Relaxed structures from a DFT study of these cases:
- an O vacancy near the interface of amorphous Al2O3 on amorphous InGaZn4O7
- an O vacancy with added H and F near the interface of amorphous Al2O3 on amorphous InGaZn4O7

They can include metastable forms and reference structures, such as a clean host or a free molecule. Learned potentials proposed many of the starting structures, and made any amorphous part.

A periodic cell (Al52FGa11HIn11O154Zn44, charge +2), relaxed in HSE06:
274
Lattice="11 0 0 0 11 0 0 0 25.5228" pbc="T T T"
O 2.202 0.304 0.015
Al 3.643 1.331 0.045
Zn 3.59 4.38 0.034
Zn 0.581 1.329 0.174
O 5.54 3.887 0.154
O 8.578 7.746 0.172
Al 10.719 4.573 0.324
Zn 2.275 6.958 0.339
Zn 10.541 7.902 0.382
Zn 5.117 8.637 0.364
Ga 6.666 0.495 0.497
In 7.593 5.825 0.649
O 7.025 9.726 0.566
O 3.226 8.826 0.761
Zn 8.631 2.319 1.388
O 3.01 5.605 1.422
O 6.039 7.2 1.423
O 3.976 1.862 1.702
O 10.444 1.573 1.811
O 6.881 1.374 2.1
O 7.783 4.005 2.051
O 10.881 4.477 2.113
O 0.878 7.609 2.088
In 7.756 8.457 2.108
In 5.739 3.205 2.235
Zn 4.467 6.544 2.359
Zn 1.368 5.709 2.55
O 8.707 6.618 2.587
Zn 2.368 8.905 2.573
Zn 10.683 10.915 2.758
Ga 3.066 0.974 3.048
O 9.533 9.374 2.956
O 1.678 10.696 3.037
Zn 0.335 2.802 3.154
O 4.883 4.883 3.271
Zn 10.471 7.685 3.492
In 8.944 4.831 3.634
O 3.795 7.932 3.613
O 6.959 9.609 3.621
O 2.176 2.443 3.818
O 4.388 0.029 3.892
Zn 6.299 0.671 3.852
O 5.532 2.567 4.353
O 1.951 5.466 4.443
Zn 5.28 8.992 4.403
In 3.463 3.873 4.574
Ga 8.634 10.023 4.59
O 10.207 3.416 4.693
O 10.268 0.186 4.773
Zn 5.769 5.717 4.782
O 0.913 8.419 4.855
Zn 2.583 7.325 5.04
Zn 1.056 10.374 5.038
O 9.949 6.343 5.059
O 7.578 5.023 5.279
O 7.662 0.444 5.353
O 6.336 7.371 5.504
In 0.381 4.852 5.738
Zn 4.217 0.435 5.785
O 8.887 8.668 5.824
Zn 9.376 1.555 5.919
Ga 8.113 6.881 5.884
O 4.614 4.678 6.059
O 2.34 0.205 6.248
In 6.413 3.252 6.165
O 5.128 9.738 6.218
In 10.739 7.973 6.552
O 1.736 3.578 6.731
O 3.171 7.751 6.839
Zn 6.634 10.83 6.91
Zn 1.417 1.673 6.984
O 5.329 1.481 7.055
O 8.136 2.469 7.147
Zn 5.188 8.032 7.075
O 0.522 6.181 7.434
Zn 2.647 9.592 7.497
O 10.632 1.463 7.628
O 8.647 6.913 7.738
O 0.674 9.362 7.693
Zn 4.624 5.127 7.953
O 6.193 4.058 8.19
Zn 2.26 6.822 8.252
Zn 9.627 2.895 8.515
O 5.569 6.803 8.49
Zn 4.144 1.26 8.577
Ga 1.898 3.858 8.566
O 6.865 9.908 8.586
Zn 10.948 10.83 8.675
Zn 6.886 2.34 8.756
Zn 7.253 5.657 8.767
Zn 10.219 5.75 8.947
O 3.754 10.366 8.925
O 2.52 2.187 9.032
O 3.076 5.14 9.127
In 8.29 8.527 9.072
O 8.737 4.522 9.313
O 0.33 4.033 9.467
O 9.413 10.13 9.816
O 2.401 7.748 9.896
O 5.593 1.456 9.989
Zn 5.585 10.333 9.984
O 8.466 2.094 10.079
O 10.429 7.105 10.318
Zn 5.447 7.417 10.303
O 1.08 10.996 10.273
O 7.486 7.191 10.455
In 2.779 9.672 10.695
Ga 8.575 0.456 10.835
In 2.002 1.726 11.034
Ga 8.353 3.738 11.03
Ga 1.081 7.293 11.057
Zn 3.453 5.176 11.196
O 4.771 9.003 11.218
O 6.567 3.978 11.346
Ga 5.377 2.559 11.436
Zn 0.346 4.412 11.425
Zn 10.759 10.044 11.474
O 7.061 10.675 11.617
Zn 8.987 7.046 11.73
O 3.72 3.289 11.755
O 4.9 6.297 11.846
O 3.27 0.343 11.918
O 9.513 4.875 11.879
O 1.677 5.792 12.039
O 1.18 8.836 12.045
H 6.536 0.345 12.108
O 9.733 0.512 12.217
O 0.638 2.685 12.245
Zn 6.553 5.587 12.495
O 9.429 8.746 12.675
Zn 4.729 7.976 12.937
O 5.56 1.481 13.053
O 8.181 2.523 13.131
Zn 7.85 9.645 13.174
Ga 9.981 2.042 13.296
Al 3.996 0.545 13.473
O 7.997 6.356 13.583
Zn 0.066 8.608 13.706
Zn 9.565 5.272 13.81
Al 1.947 6.115 13.946
O 3.03 7.535 13.861
Zn 4.162 3.344 13.956
Zn 1.493 2.603 14.138
F 5.971 4.601 14.148
O 6.415 8.458 14.093
O 2.574 4.448 14.239
O 0.171 6.674 14.178
O 3.178 1.707 14.425
Ga 6.948 1.945 14.393
O 10.372 3.699 14.421
O 4.23 9.989 14.365
O 0.106 1.213 14.461
O 7.184 10.843 14.663
O 1.279 9.626 14.874
Al 7.561 7.361 15.015
Al 2.884 8.885 14.978
Al 5.804 9.784 15.299
O 5.499 2.793 15.589
Al 0.368 10.977 15.603
O 8.024 1.813 15.945
O 1.782 6.116 15.934
O 9.12 7.712 15.888
Al 6.006 4.732 15.986
Al 0.107 6.762 16.009
O 9.727 10.314 15.99
Al 8.183 0.113 16.144
Al 10.689 3.741 16.116
Al 2.634 4.564 16.115
O 4.309 5.273 16.096
O 6.629 6.424 16.137
O 1.412 3.244 16.235
O 5.372 0.055 16.603
O 10.178 5.399 16.618
O 3.285 8.34 16.589
O 6.573 8.895 16.667
O 7.533 4.215 16.886
Al 5.017 1.739 16.992
Al 9.764 8.893 17.042
O 0.927 0.563 17.076
O 0.385 8.181 17.082
O 9.896 2.914 17.357
Al 1.674 2.01 17.523
Al 3.579 6.353 17.476
Al 8.039 2.581 17.576
Al 8.696 5.316 17.627
O 3.408 1.588 17.802
Al 6.439 7.4 17.757
Al 2.007 8.598 17.832
O 7.758 10.935 17.845
O 2.92 4.663 17.909
Al 6.129 10.189 18.034
O 6.205 2.425 18.16
O 5.092 6.412 18.411
O 7.832 6.573 18.509
O 2.505 7.151 18.638
O 9.524 9.402 18.708
O 2.309 10.034 18.78
O 1.156 2.867 18.967
O 5.888 8.732 19.015
O 8.806 1.878 19.133
Al 3.401 0.378 19.18
Al 10.249 3.029 19.172
O 9.201 4.546 19.178
O 5.158 0.142 19.323
Al 8.977 0.116 19.297
Al 2.503 4.134 19.523
Al 5.774 3.086 19.719
O 3.977 3.084 20.087
O 6.496 4.676 20.074
O 1.145 5.268 20.08
Al 5.224 5.899 20.102
O 0.79 8.401 20.103
Al 10.062 8.492 20.096
Al 8.192 5.619 20.188
O 10.714 0.238 20.253
Al 2.059 6.927 20.338
Al 1.247 10.142 20.371
O 9.326 7.007 20.471
O 3.593 5.55 20.626
Al 5.039 8.622 20.572
O 7.779 10.752 20.586
O 2.505 0.423 20.73
Al 6.144 0.333 20.901
O 10.578 2.996 20.981
O 3.324 8.313 20.977
O 5.948 2.064 21.139
O 5.884 7.147 21.176
Al 0.591 4.351 21.449
Al 10.791 1.385 21.688
O 9.584 9.183 21.667
O 5.318 9.961 21.653
Al 4.3 2.618 21.838
O 2.217 3.747 22.035
O 8.397 5.549 22.042
O 1.859 6.614 22.135
Al 9.052 7.288 22.205
Al 8.434 10.455 22.248
O 0.997 10.069 22.316
Al 2.399 0.303 22.533
O 9.268 1.098 22.527
Al 3.31 5.318 22.508
O 4.004 1.128 22.742
Al 2.999 8.054 22.743
O 4.746 4.071 22.803
O 1.122 1.589 22.932
O 6.856 0.314 22.978
O 10.804 4.812 22.971
O 7.653 7.946 22.995
O 4.239 6.814 23.146
Al 6.001 7.213 23.08
O 10.466 7.483 23.277
Al 10.656 9.305 23.345
O 7.585 3.37 23.395
Al 8.979 4.574 23.351
Al 5.09 10.549 23.383
Al 7.927 1.649 23.536
O 3.282 9.841 23.477
Al 0.845 6.341 23.65
Al 1.689 3.24 23.766
O 8.994 9.931 23.904
Al 6.07 4.211 23.991
O 2.31 5.073 24.082
O 5.777 8.857 24.085
O 6.566 5.874 24.204
O 1.962 7.86 24.206
Al 7.723 8.881 24.553
O 3.058 2.716 24.753
Al 2.148 9.57 24.99
O 5.068 0.398 25.08
O 0.428 3.154 25.084
O 9.1 4.729 25.13
O 0.331 9.54 25.054
O 8.032 1.467 25.261
O 0.376 6.143 25.418

A periodic cell (Al52FGa11HIn11O154Zn44, charge +2), relaxed in HSE06:
274
Lattice="11 0 0 0 11 0 0 0 25.5228" pbc="T T T"
O 2.196 0.32 0.001
Al 3.637 1.347 0.042
Zn 3.597 4.396 0.037
Zn 0.573 1.34 0.172
O 5.542 3.894 0.158
O 8.576 7.761 0.177
Al 10.709 4.589 0.336
Zn 2.273 6.968 0.343
Zn 10.537 7.908 0.395
Zn 5.114 8.647 0.37
Ga 6.661 0.505 0.502
In 7.588 5.834 0.649
O 7.019 9.736 0.577
O 3.224 8.839 0.766
Zn 8.633 2.316 1.395
O 3.016 5.616 1.423
O 6.038 7.208 1.427
O 3.985 1.86 1.701
O 10.445 1.571 1.816
O 7.784 4.004 2.048
O 6.886 1.375 2.106
O 10.878 4.484 2.124
O 0.887 7.608 2.09
In 7.758 8.46 2.112
In 5.74 3.204 2.241
Zn 4.476 6.539 2.364
Zn 1.379 5.706 2.552
O 8.706 6.615 2.58
Zn 2.377 8.902 2.582
Zn 10.694 10.909 2.757
Ga 3.081 0.971 3.048
O 9.543 9.367 2.961
O 1.691 10.696 3.032
Zn 0.347 2.796 3.152
O 4.883 4.876 3.28
Zn 10.481 7.679 3.488
In 8.955 4.825 3.622
O 3.808 7.929 3.615
O 6.973 9.601 3.637
O 2.188 2.44 3.812
O 4.404 0.021 3.888
Zn 6.318 0.664 3.854
O 5.539 2.555 4.363
O 1.963 5.463 4.439
Zn 5.29 8.984 4.407
In 3.464 3.865 4.6
Ga 8.656 10.013 4.599
O 10.214 3.406 4.689
O 10.288 0.174 4.774
Zn 5.784 5.707 4.782
O 0.935 8.417 4.847
O 9.961 6.341 5.045
Zn 2.599 7.312 5.038
Zn 1.081 10.376 5.031
O 7.595 5.01 5.272
O 7.685 0.439 5.353
O 6.359 7.358 5.509
In 0.39 4.841 5.726
Zn 4.247 0.435 5.778
O 8.905 8.662 5.847
Zn 9.406 1.556 5.912
Ga 8.137 6.862 5.879
O 4.641 4.667 6.068
O 2.372 0.19 6.239
In 6.437 3.244 6.167
O 5.134 9.72 6.227
In 10.77 7.968 6.543
O 1.768 3.573 6.691
O 3.2 7.723 6.834
Zn 6.659 10.805 6.897
Zn 1.464 1.658 7.008
O 5.371 1.46 7.059
O 8.168 2.473 7.14
Zn 5.214 8.003 7.08
O 0.539 6.169 7.416
Zn 2.7 9.574 7.468
O 10.661 1.447 7.616
O 8.667 6.865 7.731
O 0.729 9.33 7.697
Zn 4.645 5.111 7.961
O 6.206 4.027 8.209
Zn 2.273 6.811 8.249
Zn 9.654 2.877 8.516
Ga 1.927 3.844 8.53
O 5.591 6.78 8.506
Zn 4.184 1.232 8.574
O 6.905 9.889 8.571
Zn 0.005 10.817 8.648
Zn 6.916 2.305 8.747
Zn 7.274 5.624 8.776
O 2.525 2.141 8.931
Zn 10.227 5.722 8.918
O 3.796 10.332 8.919
In 8.318 8.495 9.041
O 3.085 5.126 9.113
O 8.749 4.49 9.344
O 0.351 4.008 9.427
O 9.461 10.092 9.769
O 2.448 7.705 9.909
Zn 5.598 10.26 9.947
O 5.629 1.414 10.001
O 8.49 2.057 10.061
O 10.476 7.072 10.287
Zn 5.495 7.345 10.346
O 1.139 10.979 10.256
O 7.519 7.176 10.432
In 2.818 9.635 10.686
Ga 8.624 0.411 10.79
In 2.083 1.713 10.985
Ga 8.363 3.687 11.062
Ga 1.113 7.259 11.057
Zn 3.445 5.149 11.209
O 4.807 8.947 11.23
Ga 5.336 2.562 11.398
O 6.571 3.934 11.407
Zn 0.351 4.413 11.378
Zn 10.795 9.979 11.404
O 3.65 3.223 11.557
O 7.107 10.615 11.579
Zn 9.013 6.961 11.686
O 3.382 0.321 11.865
O 9.524 4.881 11.87
O 4.916 6.23 11.902
H 6.538 0.278 11.998
O 1.21 8.815 12.029
O 1.683 5.762 12.053
O 9.787 0.433 12.174
O 0.686 2.677 12.176
Zn 6.514 5.475 12.636
O 9.434 8.672 12.617
O 8.356 2.502 12.94
Zn 4.709 7.926 12.958
O 5.571 1.578 13.134
Zn 7.838 9.512 13.117
Ga 10.15 1.999 13.155
Al 3.997 0.515 13.461
O 7.976 6.292 13.619
Zn 0.062 8.604 13.673
Zn 9.604 5.267 13.806
O 3.002 7.54 13.872
Al 1.946 6.092 13.981
Ga 7.191 1.767 14.116
O 0.149 6.685 14.149
O 6.414 8.44 14.115
Zn 1.517 2.69 14.152
Zn 4.232 3.235 14.199
O 2.681 4.444 14.235
F 6.096 4.368 14.319
O 0.163 1.218 14.421
O 3.132 1.649 14.37
O 10.461 3.7 14.39
O 4.232 9.979 14.372
O 7.236 10.818 14.581
O 1.253 9.625 14.863
Al 7.572 7.334 15.017
Al 2.857 8.886 14.989
Al 5.803 9.813 15.293
Al 0.361 10.994 15.582
O 7.822 1.863 15.861
O 1.695 6.054 15.9
O 9.118 7.769 15.853
O 4.268 5.655 16.031
Al 0.058 6.772 15.986
O 9.698 10.38 15.985
Al 8.142 0.16 16.13
O 4.877 3.187 16.073
Al 10.718 3.775 16.106
Al 2.755 4.596 16.129
Al 5.866 4.811 16.134
O 1.454 3.281 16.247
O 6.69 6.447 16.208
O 5.394 0.16 16.572
O 10.091 5.414 16.569
O 3.22 8.384 16.621
O 6.547 8.966 16.685
O 7.419 4.217 16.975
Al 9.746 8.941 17.025
O 0.898 0.576 17.064
Al 4.923 1.799 17.135
O 0.346 8.19 17.078
O 9.837 2.912 17.282
Al 1.65 2.019 17.52
Al 3.584 6.489 17.481
Al 7.978 2.588 17.575
Al 8.623 5.335 17.607
O 7.752 0.016 17.834
Al 6.458 7.465 17.794
O 3.332 1.551 17.901
O 3.018 4.733 17.904
Al 1.934 8.629 17.862
Al 6.114 10.26 18.033
O 6.214 2.372 18.252
O 5.097 6.489 18.439
O 7.836 6.614 18.538
O 2.47 7.189 18.654
O 9.496 9.434 18.699
O 2.245 10.049 18.821
O 1.124 2.936 18.923
O 5.918 8.796 19.034
O 8.817 1.913 19.125
Al 10.234 3.066 19.137
O 9.202 4.577 19.148
Al 3.353 0.361 19.239
O 5.118 0.155 19.335
Al 8.974 0.154 19.303
Al 2.519 4.181 19.485
Al 5.771 3.117 19.766
O 3.966 3.127 20.092
O 6.497 4.708 20.088
O 1.164 5.285 20.086
Al 5.227 5.935 20.117
O 0.76 8.416 20.123
Al 10.032 8.515 20.091
Al 8.207 5.637 20.186
O 10.692 0.254 20.271
Al 2.055 6.951 20.355
Al 1.211 10.152 20.416
O 9.334 7.019 20.481
O 3.597 5.59 20.641
Al 5.039 8.655 20.58
O 7.764 10.797 20.584
O 2.467 0.436 20.776
Al 6.125 0.367 20.911
O 10.58 3.018 20.959
O 3.318 8.342 20.985
O 5.905 2.087 21.179
O 5.881 7.184 21.191
Al 0.611 4.351 21.443
Al 10.771 1.418 21.691
O 9.556 9.2 21.667
O 5.301 9.995 21.662
Al 4.234 2.654 21.857
O 8.405 5.559 22.044
O 2.237 3.744 22.052
O 1.855 6.635 22.146
Al 9.047 7.304 22.211
Al 8.422 10.482 22.249
O 0.974 10.081 22.347
O 9.251 1.127 22.529
Al 3.312 5.345 22.52
Al 2.371 0.324 22.574
O 3.97 1.157 22.772
O 4.736 4.098 22.817
Al 2.994 8.077 22.754
O 1.091 1.615 22.949
O 6.847 0.332 22.985
O 10.819 4.81 22.97
O 7.651 7.953 23.011
Al 5.995 7.235 23.091
O 4.234 6.84 23.159
Al 8.987 4.583 23.35
O 10.459 7.497 23.284
O 7.582 3.39 23.399
Al 10.639 9.318 23.366
Al 5.077 10.57 23.392
Al 7.912 1.668 23.543
O 3.272 9.854 23.487
Al 0.84 6.356 23.656
Al 1.671 3.268 23.784
O 8.984 9.953 23.908
Al 6.068 4.227 23.994
O 2.303 5.095 24.088
O 5.773 8.878 24.09
O 6.554 5.891 24.213
O 1.952 7.876 24.215
Al 7.718 8.897 24.561
O 3.037 2.738 24.772
Al 2.139 9.579 25.002
O 5.064 0.413 25.084
O 0.414 3.17 25.101
O 9.098 4.748 25.128
O 0.319 9.55 25.075
O 8.024 1.48 25.266
O 0.37 6.154 25.424

A periodic cell (Al52FGa11HIn11O154Zn44, charge +1, net moment 1 μB), relaxed in HSE06:
274
Lattice="11 0 0 0 11 0 0 0 25.5228" pbc="T T T"
Al 3.632 1.347 0.035
Zn 3.589 4.394 0.038
Zn 0.568 1.343 0.172
O 5.537 3.896 0.163
O 8.569 7.757 0.171
Al 10.703 4.589 0.332
Zn 2.256 6.971 0.353
Zn 10.527 7.906 0.406
Zn 5.104 8.635 0.369
Ga 6.653 0.498 0.505
O 7.011 9.729 0.574
In 7.581 5.824 0.656
O 3.215 8.84 0.768
Zn 8.625 2.303 1.405
O 3.008 5.613 1.422
O 6.025 7.199 1.422
O 3.974 1.86 1.694
O 10.44 1.559 1.813
O 6.88 1.361 2.11
O 7.777 3.988 2.053
O 10.879 4.479 2.115
O 0.881 7.601 2.088
In 7.753 8.448 2.108
In 5.732 3.195 2.257
Zn 4.471 6.523 2.374
Zn 1.375 5.699 2.562
O 8.683 6.593 2.56
Zn 2.376 8.895 2.595
Zn 10.69 10.898 2.765
Ga 3.069 0.963 3.041
O 9.538 9.351 2.953
O 1.679 10.686 3.03
Zn 0.338 2.793 3.15
O 4.874 4.868 3.298
Zn 10.487 7.676 3.508
In 8.942 4.82 3.631
O 3.8 7.913 3.617
O 6.964 9.578 3.636
O 2.181 2.437 3.796
O 4.397 0.012 3.859
Zn 6.31 0.644 3.861
O 5.548 2.54 4.358
O 1.959 5.457 4.443
Zn 5.294 8.941 4.428
In 3.444 3.853 4.62
Ga 8.643 9.993 4.601
O 10.208 3.398 4.678
O 10.273 0.153 4.772
Zn 5.765 5.701 4.818
O 0.929 8.391 4.851
O 9.959 6.318 5.032
Zn 2.608 7.306 5.063
Zn 1.06 10.347 5.06
O 7.584 5.004 5.277
O 7.669 0.406 5.368
O 6.345 7.352 5.546
Zn 4.237 0.437 5.749
In 0.383 4.825 5.729
O 8.91 8.631 5.823
Zn 9.399 1.519 5.935
Ga 8.123 6.847 5.899
O 4.637 4.635 6.077
O 2.373 0.176 6.217
In 6.435 3.213 6.179
O 5.094 9.718 6.204
In 10.758 7.943 6.562
O 1.774 3.559 6.673
O 3.22 7.706 6.849
Zn 6.622 10.788 6.919
O 5.356 1.444 7.03
Zn 1.483 1.633 7.025
O 8.173 2.453 7.145
Zn 5.258 8.071 7.178
O 0.538 6.148 7.419
Zn 2.727 9.568 7.47
O 10.669 1.429 7.604
O 0.744 9.339 7.645
O 8.684 6.859 7.735
Zn 4.664 5.106 7.963
O 6.23 4.027 8.201
Zn 2.279 6.794 8.248
Zn 9.681 2.841 8.544
Ga 1.945 3.811 8.52
O 5.589 6.754 8.531
O 6.776 9.726 8.516
Zn 4.21 1.171 8.58
Zn 0.002 10.792 8.641
Zn 6.962 2.331 8.781
Zn 7.296 5.608 8.811
O 2.52 2.089 8.876
Zn 10.238 5.696 8.941
O 3.825 10.285 8.933
O 3.092 5.103 9.098
In 8.293 8.486 9.071
O 0.379 3.983 9.435
O 8.77 4.455 9.359
O 9.465 10.075 9.717
O 2.431 7.667 9.916
O 5.647 1.422 9.952
O 8.537 2.02 10.073
Zn 5.699 10.283 10.126
O 1.152 10.93 10.243
O 10.48 7.045 10.307
O 7.524 7.109 10.426
Zn 5.516 7.321 10.365
In 2.836 9.595 10.682
Ga 8.557 0.349 10.819
In 2.087 1.667 10.952
Ga 8.396 3.637 11.091
Ga 1.114 7.229 11.086
Zn 3.431 5.102 11.168
O 4.776 8.855 11.265
Ga 5.351 2.499 11.396
O 3.638 3.162 11.423
O 6.595 3.879 11.416
Zn 0.366 4.386 11.399
Zn 10.774 9.911 11.365
O 7.106 10.533 11.485
Zn 9.002 6.932 11.704
O 3.423 0.301 11.835
O 9.543 4.862 11.887
O 4.925 6.157 11.949
O 1.2 8.789 12.045
O 9.809 0.374 12.144
O 1.701 5.735 12.076
O 0.692 2.633 12.16
O 9.403 8.626 12.649
Zn 6.522 5.338 12.729
O 8.408 2.488 12.932
Zn 4.727 7.89 12.994
Zn 7.737 9.52 12.973
Ga 10.173 1.915 13.101
H 4.593 4.711 13.101
O 5.515 1.69 13.199
Al 4.003 0.522 13.442
O 7.978 6.265 13.622
Zn 0.025 8.586 13.692
Zn 9.622 5.261 13.828
O 3.016 7.534 13.896
Al 1.982 6.081 14.03
Ga 7.195 1.753 14.07
Zn 4.241 3.22 14.087
O 6.4 8.428 14.115
Zn 1.485 2.698 14.169
O 0.209 6.677 14.23
O 3.096 1.647 14.326
O 2.66 4.423 14.262
O 10.537 3.742 14.418
O 4.223 9.992 14.364
O 0.129 1.231 14.452
F 6.423 4.208 14.51
O 7.221 10.821 14.572
O 1.239 9.629 14.857
Al 7.583 7.344 14.998
Al 2.85 8.908 14.977
Al 5.798 9.823 15.269
Al 0.353 10.992 15.587
O 7.813 1.871 15.844
O 9.083 7.795 15.862
O 4.327 5.679 16.012
O 1.809 6.031 15.988
O 9.694 10.388 15.994
Al 8.136 0.167 16.105
O 4.681 3.247 16.075
Al 10.758 3.789 16.134
Al 2.913 4.476 16.148
Al 5.906 4.822 16.149
Al 0.172 6.734 16.054
O 6.741 6.45 16.221
O 1.485 3.267 16.283
O 5.367 0.187 16.556
O 10.13 5.431 16.622
O 3.204 8.415 16.615
O 6.485 8.978 16.684
O 7.414 4.22 17.041
Al 9.742 8.938 17.013
O 0.89 0.554 17.079
Al 4.867 1.817 17.101
O 0.351 8.195 17.089
O 9.843 2.92 17.287
Al 3.533 6.494 17.423
Al 1.627 2.004 17.542
Al 7.971 2.579 17.556
Al 8.625 5.359 17.619
O 7.738 0.021 17.816
Al 6.444 7.479 17.786
O 3.309 1.546 17.919
O 3.082 4.718 17.929
Al 1.938 8.65 17.864
Al 6.091 10.274 18.012
O 6.169 2.377 18.21
O 5.059 6.534 18.42
O 7.813 6.622 18.56
O 2.449 7.191 18.641
O 9.492 9.437 18.694
O 2.244 10.053 18.841
O 1.111 2.937 18.942
O 5.935 8.818 19.044
O 8.795 1.917 19.117
Al 10.215 3.077 19.139
O 9.202 4.594 19.164
O 5.109 0.159 19.34
Al 8.96 0.154 19.286
Al 3.349 0.368 19.255
Al 2.522 4.183 19.491
Al 5.753 3.113 19.74
O 3.955 3.11 20.106
O 6.47 4.707 20.069
O 1.156 5.29 20.078
Al 5.207 5.944 20.08
O 0.752 8.422 20.134
Al 10.024 8.519 20.088
Al 8.185 5.648 20.185
O 10.685 0.26 20.271
Al 2.048 6.955 20.345
Al 1.201 10.157 20.424
O 9.332 7.021 20.485
O 3.589 5.584 20.637
Al 5.042 8.654 20.571
O 7.766 10.802 20.582
O 2.459 0.439 20.789
Al 6.123 0.361 20.899
O 10.557 3.024 20.965
O 3.32 8.339 20.98
O 5.916 2.086 21.161
O 5.872 7.175 21.179
Al 0.593 4.361 21.434
Al 10.764 1.423 21.69
O 9.551 9.203 21.667
O 5.303 9.991 21.661
Al 4.259 2.643 21.855
O 2.213 3.759 22.049
O 8.384 5.565 22.044
O 1.849 6.639 22.141
Al 9.042 7.307 22.209
Al 8.419 10.486 22.247
O 0.965 10.086 22.356
O 9.249 1.128 22.536
Al 3.303 5.34 22.511
Al 2.366 0.327 22.582
Al 2.991 8.072 22.749
O 3.974 1.153 22.772
O 4.729 4.09 22.82
O 1.086 1.619 22.947
O 6.844 0.332 22.986
O 10.802 4.823 22.963
O 7.642 7.955 23.004
Al 5.989 7.228 23.081
O 4.229 6.833 23.153
Al 8.974 4.589 23.346
O 10.453 7.5 23.283
O 7.573 3.389 23.4
Al 10.631 9.319 23.37
Al 5.075 10.565 23.389
Al 7.907 1.668 23.547
O 3.268 9.851 23.484
Al 0.835 6.359 23.653
Al 1.667 3.272 23.776
O 8.975 9.951 23.909
Al 6.059 4.227 23.999
O 2.297 5.096 24.087
O 5.764 8.872 24.088
O 6.549 5.89 24.21
O 1.951 7.873 24.214
Al 7.709 8.893 24.558
O 3.033 2.739 24.765
Al 2.133 9.575 25
O 5.059 0.41 25.082
O 0.408 3.171 25.093
O 9.09 4.746 25.125
O 0.313 9.545 25.078
O 8.015 1.476 25.269
O 0.361 6.155 25.419
O 2.189 0.321 25.507
